Relaxed surfaces of Fe3B (Pnma)

Miller indices refer to the conventional cell with roughly a = 5.4 Å, b = 6.7 Å, c = 4.4 Å. A slab's termination, or an adsorbate's site, needn't be the most stable one. Unless it was free, the lattice is the bulk crystal's, which may come from another functional.

A (111) slab with O added as an adsorbate (B12Fe36O, net moment 80.9 μB), relaxed in RPBE with the first 24 atoms held:
49
Lattice="7.0283 0 0 2.7396 7.5502 0 0 0 23.1225" pbc="T T F"
Fe 1.065 2.568 6.014
Fe 5.389 5.362 6.17
Fe 1.059 0.055 6.336
Fe 6.002 1.428 6.573
B 6.343 3.609 6.701
Fe 8.023 4.948 6.971
Fe 6.827 7.197 7.05
B 2.506 3.53 7.125
B 8.9 6.954 7.281
Fe 3.336 5.474 7.521
Fe 4.524 3.134 7.688
Fe 2.629 1.516 7.825
B 4.954 6.778 7.912
Fe 7.434 2.777 8.331
Fe 6.021 5.034 8.432
Fe 0.557 0.261 8.701
Fe 5.289 1.022 8.851
Fe 2.572 3.813 9.181
Fe 8.26 6.075 9.229
B 3.628 2.071 9.639
Fe 6.008 7.384 9.597
Fe 4.062 5.728 9.988
B 6.718 1.855 10.135
Fe 5.269 3.358 10.065
B 6.153 5.474 10.487
Fe 1.778 1.593 10.622
Fe 7.599 3.966 10.562
B 2.208 5.254 10.994
Fe 9.604 7.477 11.021
Fe 4.625 1.241 11.371
Fe 3.266 3.513 11.449
Fe 7.57 6.3 11.805
Fe 5.261 7.047 11.922
Fe 6.848 2.281 12.18
Fe 5.443 4.539 12.266
B 0.886 0.548 12.698
Fe 3.23 5.792 12.803
Fe 8.334 4.207 12.944
Fe 2.496 1.851 13.061
B 3.96 0.368 13.259
B 3.309 3.768 13.533
Fe 6.035 0.109 13.563
Fe 4.825 2.362 13.63
B 6.509 3.696 13.862
Fe 6.837 5.949 14.136
Fe 7.483 1.965 14.437
Fe 4.723 7.348 14.351
Fe 4.795 4.678 14.613
O 5.487 6.151 15.556
